Relaxed structures from a DFT study of interstitial As in GeSi3 (P-4m2)

They can include metastable forms and reference structures, such as a clean host or a free molecule. Learned potentials proposed many of the starting structures, and made any amorphous part.

A periodic cell (AsGe12Si36, charge -3), relaxed in r2SCAN:
49
Lattice="-3.8855 -7.7711 -5.4926 3.8855 -7.7711 5.4926 -7.7711 3.8855 5.4926" pbc="T T T"
Si -5.797 -5.916 -2.8
Si -1.985 -9.829 -2.601
Si -2.036 -5.724 -2.573
Si -5.721 -3.967 -1.548
Si -5.855 -7.779 -1.392
Si -1.975 -7.787 -1.416
Si -1.993 -11.756 -1.312
Si -2.042 -3.805 -1.285
Ge 0.003 -11.696 0.028
Ge -3.9 -7.807 0.034
Ge -7.814 -7.621 -0.007
Ge -11.574 -3.935 -0.033
Ge -3.98 -3.883 0.116
Ge -0.052 -3.868 0.076
As -8.485 -3.833 1.182
Si 0.026 -9.703 1.338
Si 0.039 -13.654 1.38
Si -3.914 -9.742 1.442
Si -3.919 -5.875 1.446
Si -0.032 -5.843 1.424
Si -3.926 -1.912 1.45
Si 0.006 -1.95 1.465
Si -7.746 -5.96 1.663
Si -7.761 -1.687 1.825
Si -5.968 -9.691 2.618
Si -1.889 -9.743 2.691
Si 1.925 -9.738 2.753
Si -1.966 -5.854 2.784
Si 1.923 -5.83 2.76
Si -1.958 -1.967 2.786
Si -5.776 -5.886 2.89
Si -5.745 -1.863 2.937
Si -6.024 -11.715 3.72
Si -5.849 -7.882 4.092
Si -1.969 -7.839 4.063
Si 1.956 -7.792 4.066
Si -5.807 -3.889 4.112
Si -1.97 -3.917 4.112
Si -5.884 0.094 4.161
Ge -3.945 -10.862 4.473
Ge -3.916 -7.956 5.469
Ge -0.005 -7.806 5.458
Ge -7.777 -3.876 5.477
Ge -0.041 -3.95 5.569
Ge -3.902 -3.905 5.566
Si -3.975 -5.961 6.824
Si -3.987 -1.839 6.784
Si -0.039 -5.922 6.909
Si -2.045 -5.943 8.135

A periodic cell (AsGe12Si36, charge -1), relaxed in r2SCAN:
49
Lattice="-3.8855 -7.7711 -5.4926 3.8855 -7.7711 5.4926 -7.7711 3.8855 5.4926" pbc="T T T"
As -3.099 -7.652 -4.245
Si -5.917 -5.77 -2.674
Si -1.924 -9.781 -2.645
Si -1.893 -5.648 -2.616
Si -1.961 -7.724 -1.475
Si -1.935 -11.741 -1.395
Si -5.851 -7.746 -1.396
Si -5.896 -3.832 -1.356
Si -1.923 -3.762 -1.325
Ge -0.051 -7.787 -0.015
Ge -3.871 -7.748 -0.043
Ge -3.915 -3.869 0.014
Ge -7.866 -3.83 0.026
Ge -0.001 -3.85 0.051
Si -0.05 -9.774 1.303
Si -3.87 -9.692 1.332
Si -0.038 -5.852 1.362
Si -7.828 -5.814 1.399
Si -3.909 -5.825 1.393
Si -7.824 -1.871 1.412
Si -3.919 -1.934 1.407
Si -0.032 -2.048 1.628
Si -0.029 -13.338 1.676
Si -5.816 -9.638 2.64
Si -1.953 -9.717 2.713
Si -5.865 -5.806 2.733
Si -1.956 -5.828 2.734
Si -5.869 -1.9 2.746
Si -2.02 -1.951 2.816
Si -5.699 -11.622 3.821
Si 1.892 -7.792 3.918
Si -5.824 -7.765 4.05
Si -1.915 -7.776 4.055
Si -5.868 -3.862 4.07
Si -1.979 -3.907 4.101
Si -5.862 0.054 4.071
Ge 0.064 -7.807 5.437
Ge -7.769 -7.841 5.451
Ge -3.868 -7.758 5.45
Ge -3.928 -3.89 5.488
Ge -0.005 -3.903 5.476
Ge -3.921 0.032 5.479
Si 0.035 -5.88 6.811
Si -3.904 -5.835 6.866
Si -3.913 -1.921 6.851
Si -5.894 -5.862 8.142
Si -1.889 -5.853 8.122
Si -5.864 -1.937 8.182
Ge -3.83 -4.783 10.114

A periodic cell (AsGe12Si36, charge +1), relaxed in r2SCAN:
49
Lattice="-3.8855 -7.7711 -5.4926 3.8855 -7.7711 5.4926 -7.7711 3.8855 5.4926" pbc="T T T"
Si -1.93 -9.71 -2.714
Si -5.86 -5.835 -2.698
Si -1.919 -11.632 -1.371
Si -5.825 -7.777 -1.381
Si -1.934 -7.768 -1.389
Si -5.841 -3.877 -1.379
Si -1.953 -3.916 -1.352
Ge -3.874 -11.636 0.013
Ge -7.768 -7.766 0.019
Ge 0.002 -7.797 0.026
Ge -3.87 -7.737 -0.001
Ge -3.9 -3.887 0.04
Ge 0.016 -11.552 0.074
Ge -0.004 -4.059 0.081
Ge -7.767 -3.876 0.068
Si -3.833 -9.674 1.377
Si -7.775 -5.837 1.427
Si -3.887 -5.828 1.43
Si -3.89 -1.951 1.435
Si -7.765 -1.919 1.424
Si 0.004 -13.457 1.541
Si 0.015 -9.651 1.478
Si -0.025 -5.936 1.451
Si -0.029 -2.123 1.541
Si -5.779 -9.627 2.697
Si -1.941 -9.7 2.781
Si -5.83 -5.81 2.773
Si -1.956 -5.839 2.791
Si -1.979 -1.962 2.805
Si -9.677 -1.949 2.786
Si -5.832 -1.943 2.774
Si -5.696 -11.577 3.999
Si 1.8 -7.694 4.047
Si -1.956 -7.771 4.128
Si -5.83 -7.733 4.117
Si -5.832 -3.879 4.113
Si -1.947 -3.9 4.125
Si -5.834 -0.021 4.127
Ge -7.794 2.474 4.766
As -7.785 -10.538 4.899
Ge -3.894 -7.757 5.524
Ge -3.888 -3.888 5.508
Ge -0.032 -7.761 5.573
Si -3.88 -5.81 6.905
Si 0.002 -5.797 6.917
Si -3.869 -1.939 6.888
Si -5.824 -1.882 8.214
Si -5.774 -5.843 8.314
Si -1.956 -5.838 8.271

A periodic cell (AsGe12Si36, charge -2, atomic moments summing to 0.2 μB), relaxed in r2SCAN:
49
Lattice="-3.8855 -7.7711 -5.4926 3.8855 -7.7711 5.4926 -7.7711 3.8855 5.4926" pbc="T T T"
Si -5.795 -5.921 -2.796
Si -1.99 -9.821 -2.602
Si -2.027 -5.732 -2.576
Si -5.729 -3.966 -1.543
Si -5.842 -7.786 -1.388
Si -1.968 -7.786 -1.4
Si -2.002 -11.749 -1.305
Si -2.047 -3.807 -1.286
Ge -0.004 -11.693 0.028
Ge -3.895 -7.808 0.039
Ge -7.808 -7.631 -0.016
Ge -11.573 -3.933 -0.026
Ge -3.986 -3.883 0.109
Ge -0.055 -3.873 0.066
As -8.531 -3.867 1.148
Si 0.022 -9.701 1.343
Si 0.046 -13.649 1.386
Si -3.912 -9.747 1.442
Si -3.912 -5.867 1.444
Si -0.032 -5.839 1.429
Si -3.92 -1.918 1.448
Si 0.006 -1.955 1.46
Si -7.744 -5.961 1.663
Si -7.761 -1.756 1.786
Si -5.965 -9.687 2.624
Si -1.892 -9.739 2.693
Si 1.921 -9.728 2.752
Si -1.967 -5.862 2.789
Si 1.919 -5.833 2.764
Si -1.957 -1.968 2.785
Si -5.771 -5.884 2.882
Si -5.752 -1.877 2.918
Si -6.014 -11.709 3.737
Si -5.848 -7.877 4.104
Si -1.963 -7.84 4.076
Si 1.962 -7.792 4.076
Si -5.814 -3.889 4.113
Si -1.975 -3.917 4.118
Si -5.884 0.083 4.155
Ge -3.936 -10.838 4.463
Ge -3.914 -7.937 5.482
Ge 0.001 -7.803 5.464
Ge -7.774 -3.872 5.482
Ge -3.913 -3.887 5.551
Ge -0.05 -3.946 5.568
Si -3.968 -5.923 6.822
Si -3.984 -1.84 6.797
Si -0.032 -5.913 6.911
Si -2.039 -5.938 8.136

A periodic cell (AsGe12Si36, atomic moments summing to 0.4 μB), relaxed in r2SCAN:
49
Lattice="-3.8855 -7.7711 -5.4926 3.8855 -7.7711 5.4926 -7.7711 3.8855 5.4926" pbc="T T T"
Si -1.919 -9.723 -2.696
Si -5.867 -5.831 -2.692
Si -1.902 -5.815 -2.684
Si -1.921 -11.665 -1.391
Si -5.836 -7.776 -1.37
Si -1.937 -7.766 -1.389
Si -5.862 -3.875 -1.373
Si -1.944 -3.885 -1.356
Ge -3.868 -11.656 0.005
Ge 0.008 -11.528 0.041
Ge -7.783 -7.772 0.026
Ge -0.004 -7.769 0.016
Ge -3.873 -7.75 0.004
Ge -3.901 -3.887 0.028
Ge -0.003 -4.002 0.086
Ge -7.797 -3.874 0.06
Si -3.853 -9.695 1.377
Si -0.013 -9.65 1.426
Si -0.008 -5.91 1.442
Si -7.777 -5.834 1.425
Si -3.88 -5.828 1.423
Si -3.886 -1.952 1.429
Si -7.772 -1.923 1.426
Si 0.014 -13.394 1.585
Si -0.015 -2.086 1.577
Si 1.932 -9.752 2.74
Si -5.791 -9.666 2.717
Si -1.948 -9.708 2.767
Si -5.824 -5.814 2.765
Si -1.945 -5.846 2.782
Si -1.981 -1.966 2.822
Si -5.83 -1.936 2.772
Si -5.764 -11.626 4.029
Si 1.889 -7.807 4.044
Si -1.935 -7.783 4.119
Si -5.822 -7.742 4.104
Si -5.831 -3.879 4.104
Si -1.952 -3.913 4.13
Si -5.844 -0.001 4.119
Ge -7.79 2.585 4.878
As -7.774 -10.408 4.963
Ge -3.879 -7.763 5.515
Ge 0.024 -7.791 5.526
Ge -3.893 -3.899 5.515
Si -3.888 -5.829 6.908
Si 0.016 -5.837 6.88
Si -3.878 -1.946 6.897
Si -1.928 -5.837 8.237
Si -5.821 -1.948 8.24

A periodic cell (AsGe12Si36, charge +1), relaxed in r2SCAN:
49
Lattice="-3.8855 -7.7711 -5.4926 3.8855 -7.7711 5.4926 -7.7711 3.8855 5.4926" pbc="T T T"
Si -5.659 -5.737 -2.718
Si -1.888 -11.626 -1.504
Si -5.934 -7.761 -1.492
Si -1.966 -7.733 -1.453
Si -1.942 -3.859 -1.454
Si -5.832 -3.799 -1.417
Ge -3.874 -11.447 -0.225
Ge -3.928 -7.677 -0.086
Ge -7.779 -3.866 -0.017
Ge -3.871 -3.915 -0.049
Ge -0.03 -3.87 -0.023
Si 0.036 -13.549 1.305
Si 0 -9.672 1.348
Si -3.9 -9.6 1.316
Si -3.9 -5.808 1.344
Si -3.899 -2.003 1.318
Si -7.777 -5.795 1.375
Si -0.013 -5.813 1.364
Si -7.772 -1.921 1.359
Si -0.015 -1.926 1.363
As -3.857 -12.446 1.982
Si -3.846 0.62 2.124
Si -5.827 -9.68 2.698
Si -1.947 -9.662 2.68
Si -9.722 -5.777 2.694
Si -5.827 -5.803 2.703
Si -1.958 -5.821 2.694
Si -9.709 -1.909 2.702
Si -5.828 -1.949 2.693
Si -1.968 -1.943 2.685
Si -5.813 -7.741 4.032
Si -1.958 -7.74 4.031
Si 1.979 -7.746 4.01
Si -5.843 -3.87 4.041
Si -1.997 -3.88 4.013
Si -5.852 -11.591 4.098
Si -5.836 -0.025 4.064
Ge -3.877 -7.767 5.445
Ge 0.024 -7.848 5.351
Ge -7.754 -7.716 5.434
Ge -7.794 -3.849 5.445
Ge 3.86 -7.745 5.476
Ge -3.902 -3.855 5.452
Ge -3.922 0.021 5.501
Si -3.891 -5.817 6.807
Si -3.886 -1.931 6.861
Si -5.815 -5.81 8.185
Si -5.834 -1.922 8.182
Si -2.08 -5.802 8.322

A periodic cell (AsGe12Si36, charge +1), relaxed in r2SCAN:
49
Lattice="-3.8855 -7.7711 -5.4926 3.8855 -7.7711 5.4926 -7.7711 3.8855 5.4926" pbc="T T T"
Si -3.99 -7.019 -3.169
Si -5.953 -5.857 -2.626
Si -2.011 -11.629 -1.473
Si -2.1 -7.737 -1.483
Si -5.832 -3.85 -1.42
Si -1.98 -3.771 -1.445
Si -5.99 -7.8 -1.301
Ge -0.092 -7.706 -0.066
Ge -3.984 -7.749 0.02
Ge -7.782 -3.868 -0.03
Ge -3.89 -3.844 -0.033
Ge -0.037 -3.827 -0.039
Si -0.052 -5.78 1.336
Si -7.687 -1.907 1.339
Si -3.914 -9.701 1.378
Si -0.042 -9.633 1.369
Si -7.791 -5.797 1.373
Si -3.886 -5.773 1.352
Si -3.879 -1.927 1.382
Si -0.042 -1.876 1.424
Si -5.856 -9.658 2.712
Si -1.972 -9.69 2.724
Si -9.728 -5.798 2.702
Si -1.961 -5.794 2.712
Si 1.883 -5.797 2.701
Si -5.82 -5.72 2.661
Si -5.797 -1.903 2.735
Si -1.985 -1.913 2.77
Si -9.543 -1.822 2.78
Si -5.761 -11.66 3.954
Si -5.8 -7.655 3.964
Si -1.948 -7.739 4.043
Si 1.858 -7.728 4.005
Si -1.977 -3.87 4.067
Si -5.877 -3.837 4.061
Si -5.86 0.036 4.058
Ge -7.791 -7.538 5.316
Ge -3.893 -7.727 5.435
Ge -0.016 -7.778 5.462
Ge -3.93 -3.863 5.466
Ge -0.027 -3.867 5.472
Ge -4.015 -0.01 5.566
As -6.784 -9.602 6.072
Si -3.881 -5.808 6.836
Si 0.025 -5.838 6.824
Si -3.937 -1.955 6.903
Si -1.914 -5.843 8.149
Si -5.832 -5.776 8.155
Ge -3.882 -4.061 10.722

A periodic cell (AsGe12Si36, atomic moments summing to 0.4 μB), relaxed in r2SCAN:
49
Lattice="-3.8855 -7.7711 -5.4926 3.8855 -7.7711 5.4926 -7.7711 3.8855 5.4926" pbc="T T T"
Si -5.84 -5.871 -2.743
Si -1.945 -5.852 -2.734
Si -1.898 -11.737 -1.525
Si -5.839 -7.822 -1.429
Si -1.946 -7.808 -1.427
Si -5.826 -3.916 -1.418
Si -1.937 -3.907 -1.412
Ge -3.897 -7.852 -0.034
Ge -7.748 -7.791 0.01
Ge -0.012 -7.808 -0.007
Ge -7.724 -3.871 0.039
Ge -3.884 -3.929 -0.015
Ge -0.015 -0.032 0.005
Ge -0.147 -11.7 0.099
Si -3.816 -9.928 1.212
Si -0.004 -13.66 1.426
Si -0.05 -9.722 1.446
Si -3.913 -5.895 1.373
Si -0.006 -5.868 1.382
Si -7.768 -5.846 1.406
Si -3.898 -1.981 1.37
Si -0.009 -1.984 1.388
Si -7.77 -1.937 1.445
Si -5.821 -10.171 2.443
Si -9.715 -5.856 2.72
Si -1.966 -5.874 2.705
Si -1.959 -1.985 2.719
Si -2.002 -9.746 2.75
Si 1.937 -9.728 2.759
Si -5.845 -5.684 2.754
Si -5.81 -1.872 2.755
As -4.898 -8.176 3.027
Si -1.953 -3.946 4.02
Si -2.024 -7.798 4.076
Si 1.922 -7.797 4.095
Si -5.846 -3.791 4.07
Si -5.806 0.017 4.097
Si -5.793 -11.705 4.166
Si -5.908 -7.029 4.729
Ge 0.056 -4.053 5.323
Ge -3.891 -3.946 5.419
Ge -0.044 -7.815 5.472
Ge -7.763 -0.031 5.482
Ge -3.792 -7.67 5.713
Si -3.914 -2.032 6.782
Si 0.008 -5.883 6.866
Si -3.82 -5.726 7.024
Si -5.799 -2.028 8.18
Si -1.869 -5.804 8.31

A periodic cell (AsGe12Si36, atomic moments summing to 0.4 μB), relaxed in r2SCAN:
49
Lattice="-3.8855 -7.7711 -5.4926 3.8855 -7.7711 5.4926 -7.7711 3.8855 5.4926" pbc="T T T"
Si -5.821 -5.81 -2.752
Si -1.992 -5.875 -2.659
Si -1.91 -11.64 -1.421
Si -1.954 -7.809 -1.359
Si -5.795 -7.672 -1.386
Si -5.825 -3.899 -1.438
Si -1.919 -3.875 -1.411
Ge -3.846 -11.622 -0.028
Ge -7.739 -7.776 0.01
Ge -3.874 -7.774 0.039
Ge -7.749 -3.909 0.016
Ge -3.888 -3.847 -0.034
Si -3.891 -5.776 1.336
Si 0.119 -5.737 1.275
Si 0.014 -13.579 1.4
Si -3.897 -9.715 1.395
Si 0.059 -9.698 1.379
Si -7.718 -5.845 1.412
Si 0.047 -1.899 1.375
Si -7.828 -2.073 1.549
Si -3.816 -2.015 1.507
Si -1.866 -5.292 2.37
Si -1.926 -9.849 2.631
Si -9.675 -5.82 2.738
Si -5.811 -9.732 2.754
Si -5.768 -5.824 2.768
Si -5.805 -1.953 2.78
Si -1.861 -1.767 2.762
Si -1.889 -3.641 4.046
Si -5.753 0.039 4.038
Si -5.8 -11.668 4.083
Si -5.781 -7.797 4.078
Si 1.955 -7.789 4.057
Si -5.795 -3.886 4.104
As -1.796 -6.288 4.395
Si -1.979 -8.528 4.475
Ge -7.687 0.087 5.406
Ge -7.751 -11.624 5.472
Ge -7.73 -7.754 5.475
Ge -7.752 -3.868 5.489
Ge -3.835 -3.88 5.472
Ge 0.117 -7.891 5.598
Ge -3.988 -7.952 5.661
Si -3.823 -5.859 6.845
Si 0.032 -5.821 6.844
Si -3.867 -1.957 6.898
Si -5.773 -5.84 8.213
Si -1.888 -5.814 8.195
Si -5.813 -1.932 8.245

A periodic cell (AsGe12Si36, charge -1), relaxed in r2SCAN:
49
Lattice="-3.8855 -7.7711 -5.4926 3.8855 -7.7711 5.4926 -7.7711 3.8855 5.4926" pbc="T T T"
As -2.31 -8.139 -2.999
Si -5.781 -5.828 -2.782
Si -5.706 -7.813 -1.519
Si -1.998 -3.734 -1.488
Si -5.84 -3.894 -1.419
Si -1.924 -11.735 -1.299
Si -1.936 -7.181 -1.001
Ge -3.901 -11.64 0.025
Ge -7.805 -3.909 0.009
Ge -3.891 -3.867 -0.018
Ge -3.941 -7.702 0.12
Si -0.031 -2.104 1.244
Si -7.728 -5.951 1.281
Si 0.051 -13.643 1.378
Si -3.879 -9.697 1.422
Si -0.004 -9.703 1.377
Si 0.024 -5.764 1.415
Si -7.773 -1.923 1.376
Si -3.858 -1.933 1.369
Si -3.945 -5.753 1.468
Si -9.703 -6.516 2.37
Si -5.831 -9.708 2.735
Si -1.928 -9.713 2.745
Si -1.935 -5.804 2.738
Si -1.878 -1.994 2.679
Si -5.814 -1.93 2.694
Si -9.688 -1.723 2.725
Si -5.89 -5.795 2.773
Si -5.833 -11.656 4.047
Si 1.953 -7.738 4.016
Si -5.813 -0.009 4.027
Si -5.825 -7.76 4.066
Si -1.917 -7.756 4.056
Si -1.937 -3.877 4.076
Si -5.859 -3.846 4.072
Ge -7.829 -0.079 5.326
Ge -3.779 -0.066 5.339
Ge -7.731 -7.774 5.511
Ge -3.863 -7.767 5.455
Ge 0.032 -7.755 5.457
Ge -3.895 -3.88 5.466
Ge -7.71 -3.826 5.574
Si -3.881 -5.825 6.854
Si 0.02 -5.833 6.883
Si -3.873 -1.931 6.855
Si -1.934 -5.828 8.203
Si -5.829 -5.732 8.187
Si -5.8 -1.899 8.25
Ge -3.889 -3.93 10.931

A periodic cell (AsGe12Si36, charge -1), relaxed in r2SCAN:
49
Lattice="-3.8855 -7.7711 -5.4926 3.8855 -7.7711 5.4926 -7.7711 3.8855 5.4926" pbc="T T T"
Si -5.913 -5.848 -2.609
Si -1.828 -5.789 -2.379
Si -2.058 -11.643 -1.61
Si -5.821 -7.818 -1.374
Si -1.837 -7.828 -1.277
Si -5.918 -3.886 -1.313
Si -1.782 -3.785 -1.25
Ge -7.763 -7.787 0.017
Ge -3.854 -7.787 -0.003
Ge -3.85 -3.838 -0.034
Ge -7.859 -3.859 0.056
Ge 0.07 -7.994 0.158
Si 0.016 -5.893 1.332
Si -3.822 -5.792 1.318
Si -3.865 -9.746 1.364
Si -7.764 -5.823 1.388
Si -7.91 -1.916 1.444
Si -3.918 -1.938 1.417
Si 0.015 -1.848 1.419
Si 0.011 -10.193 1.512
Si 0.023 -12.788 2.299
Si -5.752 -5.733 2.626
Si -5.804 -9.748 2.691
Si -1.909 -5.848 2.709
Si -9.712 -5.734 2.716
Si -5.889 -1.948 2.746
Si -1.947 -1.939 2.738
Si -1.955 -9.793 2.758
Si -5.778 -11.762 3.946
Si 1.854 -7.849 3.911
Si -5.724 -7.693 3.86
Si -1.947 -7.809 4.046
Si -1.917 -3.905 4.044
Si -5.854 -3.893 4.085
Si -5.8 -0.006 4.068
Ge -7.788 -7.622 5.002
Ge -3.912 -7.786 5.442
Ge 0.016 -7.817 5.439
Ge -3.87 -3.902 5.437
Ge 0.029 -3.904 5.45
Ge -7.652 0.061 5.609
As -6.988 -9.753 5.782
Si 0.087 -5.875 6.808
Si -3.848 -5.85 6.816
Si -3.876 -1.979 6.865
Si -1.861 -5.908 8.114
Si -5.776 -5.927 8.174
Si -5.844 -1.987 8.159
Ge -3.943 -4.117 10.667

A periodic cell (AsGe12Si36, charge +1), relaxed in r2SCAN:
49
Lattice="-3.8855 -7.7711 -5.4926 3.8855 -7.7711 5.4926 -7.7711 3.8855 5.4926" pbc="T T T"
Si -5.773 -5.856 -2.759
Si -1.954 -5.821 -2.735
Si -5.793 -3.961 -1.452
Si -1.908 -11.614 -1.433
Si -1.93 -7.759 -1.407
Si -5.798 -7.746 -1.43
Si -1.915 -3.866 -1.422
Ge -3.85 -11.591 -0.035
Ge -3.862 -7.758 -0.009
Ge -7.733 -7.739 -0.027
Ge -7.733 -3.894 -0.027
Ge -3.861 -3.89 -0.028
Si 0.076 -5.791 1.332
Si -3.956 -1.929 1.335
Si 0.031 -13.573 1.371
Si -3.851 -9.679 1.389
Si 0.058 -9.687 1.359
Si -7.753 -5.815 1.38
Si -3.878 -5.816 1.372
Si -7.77 -1.985 1.424
Si 0.013 -1.902 1.373
Si -1.884 -5.6 2.587
Si -1.882 -9.83 2.662
Si -5.79 -9.707 2.713
Si -9.702 -5.792 2.724
Si -5.806 -5.786 2.724
Si -1.947 -1.835 2.684
Si -5.834 -1.912 2.76
Si -5.814 -7.755 4.01
Si 2.036 -7.717 3.997
Si -1.913 -3.737 4.024
Si -5.787 -11.633 4.061
Si -5.802 -3.859 4.075
Si -5.798 0.036 4.078
As -1.869 -6.596 4.713
Si -1.858 -9.037 4.848
Ge -7.719 -11.622 5.467
Ge -7.728 -7.745 5.465
Ge -7.748 -3.861 5.468
Ge -3.85 -3.842 5.457
Ge -7.739 0.052 5.461
Ge -4.045 -7.758 5.625
Ge 0.275 -7.664 5.571
Si -3.874 -5.752 6.916
Si 0.04 -5.721 6.919
Si -3.841 -1.906 6.852
Si -5.817 -5.8 8.238
Si -1.917 -5.808 8.233
Si -5.778 -1.881 8.194

A periodic cell (AsGe12Si36, atomic moments summing to 0.4 μB), relaxed in r2SCAN:
49
Lattice="-3.8855 -7.7711 -5.4926 3.8855 -7.7711 5.4926 -7.7711 3.8855 5.4926" pbc="T T T"
Si -5.799 -5.812 -2.785
Si -1.937 -5.601 -2.732
Si -5.743 -7.797 -1.521
Si -5.824 -3.878 -1.433
Si -1.978 -3.716 -1.446
Si -1.94 -11.766 -1.255
Si -1.967 -7.285 -1.089
Ge -7.779 -3.896 -0.011
Ge -3.893 -3.855 -0.015
Ge -3.962 -7.713 0.083
Ge 0.042 -7.702 0.058
Si -7.698 -5.958 1.254
Si -0.019 -2.021 1.291
Si 0.035 -13.584 1.381
Si -3.886 -9.691 1.413
Si -0.007 -9.674 1.387
Si -3.932 -5.762 1.439
Si 0.014 -5.761 1.423
Si -7.78 -1.925 1.387
Si -3.864 -1.923 1.375
Si -9.668 -6.68 2.327
As -9.834 -4.372 2.353
Si -5.838 -9.706 2.735
Si -1.936 -9.697 2.739
Si -1.947 -5.81 2.744
Si -1.89 -1.981 2.699
Si -5.821 -1.929 2.703
Si -5.876 -5.806 2.762
Si 1.938 -7.74 4.039
Si -5.817 -0.005 4.033
Si -5.829 -11.653 4.056
Si -5.825 -7.762 4.067
Si -1.932 -7.757 4.073
Si -5.862 -3.851 4.065
Si -1.95 -3.878 4.081
Ge -3.793 -0.075 5.332
Ge -7.795 -0.036 5.382
Ge -3.879 -7.764 5.471
Ge -7.725 -7.741 5.515
Ge 0.016 -7.747 5.47
Ge -3.909 -3.879 5.469
Ge -0.042 -3.869 5.53
Si -3.889 -5.819 6.861
Si -0.001 -5.829 6.893
Si -3.881 -1.931 6.858
Si -1.948 -5.827 8.214
Si -5.831 -5.733 8.202
Si -5.805 -1.911 8.253
Ge -3.892 -3.875 10.939

A periodic cell (AsGe24Si72, charge -1), relaxed in r2SCAN:
97
Lattice="7.7711 0 -10.9852 3.8855 11.6566 -5.4926 7.7711 3.8855 10.9852" pbc="T T T"
Si 9.759 9.684 -13.747
Si 9.708 7.754 -12.405
Si 9.776 11.643 -12.407
Si 13.599 12.212 -11.975
Ge 7.776 3.862 -10.993
Ge 11.63 7.776 -10.975
Ge 7.805 11.64 -11.016
Ge 11.599 11.726 -10.848
Si 7.771 5.821 -9.614
Si 11.661 5.823 -9.595
Si 7.775 9.709 -9.603
Si 11.659 9.719 -9.565
Si 7.816 1.93 -9.55
Si 15.564 13.639 -9.538
Si 9.726 5.923 -8.292
Si 5.86 1.937 -8.242
Si 9.736 2.215 -8.156
Si 13.597 9.709 -8.23
Si 9.707 9.759 -8.25
Si 9.755 7.812 -6.976
Si 5.836 3.88 -6.905
Si 9.714 4.105 -6.86
Si 5.829 7.74 -6.939
Si 13.603 7.764 -6.894
Si 5.814 11.639 -6.911
Si 9.671 11.665 -6.878
Si 13.589 11.658 -6.894
Ge 7.832 7.691 -5.613
Ge 7.765 3.901 -5.479
Ge 11.662 3.914 -5.48
Ge 11.648 7.783 -5.51
Ge 15.543 11.646 -5.509
Ge 11.634 11.658 -5.506
Ge 7.721 11.63 -5.447
Si 3.846 9.572 -4.212
Si 7.824 9.568 -4.192
Si 3.887 1.923 -4.107
Si 3.877 5.808 -4.127
Si 7.756 5.832 -4.092
Si 11.657 5.852 -4.091
Si 11.643 9.72 -4.099
Si 15.546 9.706 -4.1
Si 11.656 13.593 -4.095
Si 15.571 13.587 -4.094
Si 7.717 2.004 -4.003
Si 5.856 9.028 -3.104
As 5.497 11.265 -2.989
Si 1.951 1.925 -2.756
Si 5.807 5.746 -2.756
Si 9.706 5.819 -2.756
Si 13.595 5.846 -2.758
Si 9.695 9.685 -2.757
Si 13.594 9.714 -2.765
Si 13.61 13.594 -2.766
Si 5.783 1.945 -2.702
Si 9.708 1.954 -2.731
Si 1.947 3.872 -1.415
Si 5.8 3.851 -1.388
Si 9.718 3.889 -1.389
Si 13.607 3.907 -1.424
Si 9.709 7.751 -1.409
Si 13.61 7.78 -1.415
Si 9.698 11.647 -1.43
Si 13.595 11.655 -1.419
Si 5.81 7.597 -1.342
Ge 3.879 3.875 0.009
Ge 7.76 3.878 -0.005
Ge 11.675 3.881 -0.004
Ge 7.769 7.739 -0.006
Ge 11.661 7.747 -0.019
Ge 11.644 11.645 -0.022
Ge 15.538 11.651 -0.018
Ge 7.844 11.687 0.083
Si 3.863 1.95 1.445
Si 7.784 5.81 1.411
Si 11.681 5.817 1.407
Si 7.74 9.682 1.378
Si 11.651 9.691 1.373
Si 11.656 13.589 1.393
Si 5.828 1.949 2.744
Si 5.831 5.826 2.741
Si 9.73 5.807 2.743
Si 9.683 9.667 2.686
Si 13.6 9.694 2.713
Si 13.605 13.586 2.727
Si 9.726 13.621 2.755
Si 9.652 11.607 3.989
Si 5.829 3.889 4.092
Si 9.727 3.869 4.085
Si 9.716 7.755 4.073
Ge 11.584 11.57 5.353
Ge 7.779 3.88 5.489
Ge 11.659 7.747 5.475
Ge 7.779 7.759 5.485
Ge 11.647 15.529 5.48
Si 7.774 5.821 6.896
Si 9.722 9.696 8.224
